Relaxed surfaces of Pd3Sb (Pmma)

Miller indices refer to the conventional cell with roughly a = 9.2 Å, b = 5.6 Å, c = 4.9 Å. A slab's termination, or an adsorbate's site, needn't be the most stable one. Unless it was free, the lattice is the bulk crystal's, which may come from another functional.

A (100) slab (24 Pd and 8 Sb atoms), relaxed in r2SCAN with the first 16 atoms held:
32
Lattice="4.8599 0 0 0 5.7527 0 0 0 30.52" pbc="T T F"
Sb 3.065 0 11.78
Pd 0.705 1.439 11.78
Pd 3.147 2.876 11.78
Pd 0.705 4.314 11.78
Pd 0 0 14.1
Pd 2.43 1.436 14.1
Sb 0 2.876 14.1
Pd 2.43 4.317 14.1
Sb 1.795 0 16.42
Pd 4.155 1.439 16.42
Pd 1.713 2.876 16.42
Pd 4.155 4.314 16.42
Pd 0 0 18.74
Pd 2.43 1.436 18.74
Sb 0 2.876 18.74
Pd 2.43 4.317 18.74
Pd 2.23 2.876 6.916
Sb 2.221 0 7.012
Pd 4.65 1.43 7.287
Pd 4.65 4.323 7.287
Pd 2.239 1.451 9.301
Pd 2.239 4.302 9.301
Sb 4.74 2.876 9.515
Pd 4.638 0 9.645
Pd 0.637 1.451 21.036
Pd 0.637 4.302 21.036
Sb 3.007 0 21.126
Pd 3.088 2.876 21.063
Pd 4.752 0 23.323
Pd 2.327 1.439 23.353
Sb 4.785 2.876 23.362
Pd 2.327 4.314 23.353

A (001) slab (36 Pd and 12 Sb atoms), relaxed in r2SCAN with the first 16 atoms held:
48
Lattice="5.7527 0 0 0 9.28 0 0 0 27.8523" pbc="T T F"
Pd 1.439 2.32 12
Pd 4.314 2.32 12
Pd 0 0 12.705
Sb 2.876 0 12.705
Pd 0 4.64 12.705
Sb 2.876 4.64 12.705
Pd 1.439 6.96 13.41
Pd 4.314 6.96 13.41
Pd 2.876 2.32 14.418
Sb 0 2.32 14.5
Pd 1.436 0 15.135
Pd 4.317 0 15.135
Pd 1.436 4.64 15.135
Pd 4.317 4.64 15.135
Sb 0 6.96 15.77
Pd 2.876 6.96 15.852
Pd 1.438 2.32 7.36
Pd 4.314 2.32 7.36
Pd 0 0.006 7.849
Pd 0 4.634 7.849
Sb 2.876 4.674 7.883
Sb 2.876 9.246 7.883
Pd 1.452 6.96 8.511
Pd 4.301 6.96 8.511
Sb 0 2.32 9.63
Pd 2.876 2.32 9.683
Pd 1.438 4.658 10.269
Pd 4.315 4.658 10.269
Pd 1.438 9.262 10.269
Pd 4.315 9.262 10.269
Sb 0 6.96 10.855
Pd 2.876 6.96 11.004
Pd 1.43 2.32 16.895
Pd 4.322 2.32 16.895
Pd 0 4.647 17.523
Pd 0 9.273 17.523
Sb 2.876 0.04 17.589
Sb 2.876 4.6 17.589
Pd 1.43 6.96 18.208
Pd 4.323 6.96 18.208
Sb 0 2.32 19.417
Pd 2.876 2.32 19.387
Pd 1.436 4.647 19.924
Pd 4.316 4.647 19.924
Pd 1.436 9.273 19.924
Pd 4.316 9.273 19.924
Sb 0 6.96 20.543
Pd 2.876 6.96 20.548

A (221) slab (60 Pd and 20 Sb atoms), relaxed in r2SCAN with the first 16 atoms held:
80
Lattice="10.9184 0 0 3.031 10.8803 0 0 0 23.6606" pbc="T T F"
Pd 4.245 0.468 11.514
Sb 5.003 3.251 11.545
Pd 5.761 5.909 11.513
Pd 6.518 8.618 11.508
Sb 1.515 1.099 11.83
Pd 6.975 1.099 11.83
Pd 2.275 3.82 11.828
Pd 7.731 3.818 11.832
Pd 3.031 6.539 11.83
Sb 8.49 6.539 11.83
Pd 3.787 9.258 11.832
Pd 9.249 9.26 11.828
Pd 9.705 1.729 12.146
Pd 11.219 7.168 12.148
Sb 11.977 9.826 12.116
Pd 10.462 4.46 12.153
Pd 6.4 0.102 7.168
Pd 7.322 2.829 7.244
Sb 8.177 5.513 7.211
Pd 10.081 3.211 7.435
Pd 8.966 8.197 7.421
Pd 9.13 0.535 7.469
Pd 3.622 0.823 7.497
Sb 4.609 3.364 7.498
Pd 10.83 5.948 7.49
Pd 5.443 5.994 7.491
Sb 11.626 8.705 7.457
Sb 0.933 1.186 7.637
Pd 2.599 6.676 7.74
Pd 6.135 8.827 7.696
Pd 1.92 3.842 7.776
Pd 3.327 9.451 7.841
Pd 5.825 1.597 9.348
Sb 7.948 9.922 9.276
Pd 6.45 4.288 9.405
Pd 7.344 6.935 9.384
Sb 8.499 2.133 9.607
Pd 9.234 4.732 9.602
Pd 3.783 5.042 9.616
Sb 4.574 7.699 9.552
Pd 10.637 10.158 9.565
Pd 3.194 2.331 9.733
Pd 5.18 10.594 9.667
Pd 10.068 7.387 9.763
Pd 11.314 2.705 9.935
Sb 12.014 5.409 9.87
Pd 10.279 0.074 10
Pd 12.734 8.214 9.959
Pd 3.67 2.123 13.66
Pd 4.246 4.864 13.702
Pd 5.666 10.373 13.726
Sb 4.966 7.669 13.79
Pd 6.912 5.691 13.897
Pd 13.786 10.747 13.927
Pd 0.882 2.484 13.993
Pd 2.279 8.036 14.045
Sb 5.45 0.064 14.054
Pd 6.343 2.92 14.096
Sb 12.406 5.379 14.109
Pd 7.746 8.345 14.058
Pd 8.125 0.6 14.313
Pd 9.637 6.143 14.277
Pd 10.531 8.789 14.256
Sb 9.033 3.155 14.384
Pd 2.735 3.626 15.82
Pd 3.463 6.401 15.92
Pd 4.142 9.236 15.884
Sb 2.098 1.011 16.024
Pd 10.845 4.251 15.964
Pd 10.327 1.374 16.164
Pd 4.82 1.663 16.192
Sb 5.354 4.373 16.204
Pd 8.015 4.881 16.24
Pd 6.15 7.13 16.171
Pd 11.537 7.084 16.17
Sb 12.371 9.714 16.163
Pd 6.899 9.866 16.226
Sb 8.804 7.564 16.449
Pd 9.659 10.248 16.417
Pd 7.55 2.095 16.493

A (101) slab (36 Pd and 12 Sb atoms), relaxed in r2SCAN with the first 16 atoms held:
48
Lattice="5.7527 0 0 0 10.4755 0 0 0 26.0082" pbc="T T F"
Pd 1.439 8.093 11.445
Pd 4.314 8.093 11.445
Pd 0 0 11.897
Sb 2.876 0 11.897
Pd 1.436 5.238 11.897
Pd 4.317 5.238 11.897
Pd 1.439 2.382 12.348
Pd 4.314 2.382 12.348
Sb 0 6.998 13.536
Pd 2.876 6.96 13.609
Pd 0 4.11 14.049
Sb 2.876 4.11 14.049
Pd 1.436 9.348 14.049
Pd 4.317 9.348 14.049
Pd 2.876 1.261 14.49
Sb 0 1.223 14.563
Pd 1.441 10.398 7.259
Pd 4.312 10.398 7.259
Sb 2.876 2.247 7.623
Pd 0 2.287 7.613
Pd 1.451 7.529 7.729
Pd 4.302 7.529 7.729
Pd 1.431 4.611 8.103
Pd 4.322 4.611 8.103
Sb 0 9.22 9.203
Pd 2.876 9.3 9.361
Sb 2.876 6.365 9.694
Pd 1.425 1.17 9.771
Pd 4.327 1.17 9.771
Pd 0 6.315 9.753
Sb 0 3.499 10.231
Pd 2.876 3.511 10.224
Pd 1.443 5.788 15.77
Pd 4.31 5.788 15.77
Pd 0 8.184 16.14
Pd 1.415 2.977 16.233
Pd 4.338 2.977 16.233
Sb 2.876 8.221 16.245
Pd 1.432 0.109 16.636
Pd 4.32 0.109 16.636
Sb 0 4.776 17.89
Pd 2.876 4.621 17.99
Sb 2.876 1.83 18.229
Pd 1.472 7.077 18.301
Pd 4.281 7.077 18.301
Pd 0 1.761 18.396
Sb 0 9.322 18.708
Pd 2.876 9.529 18.783
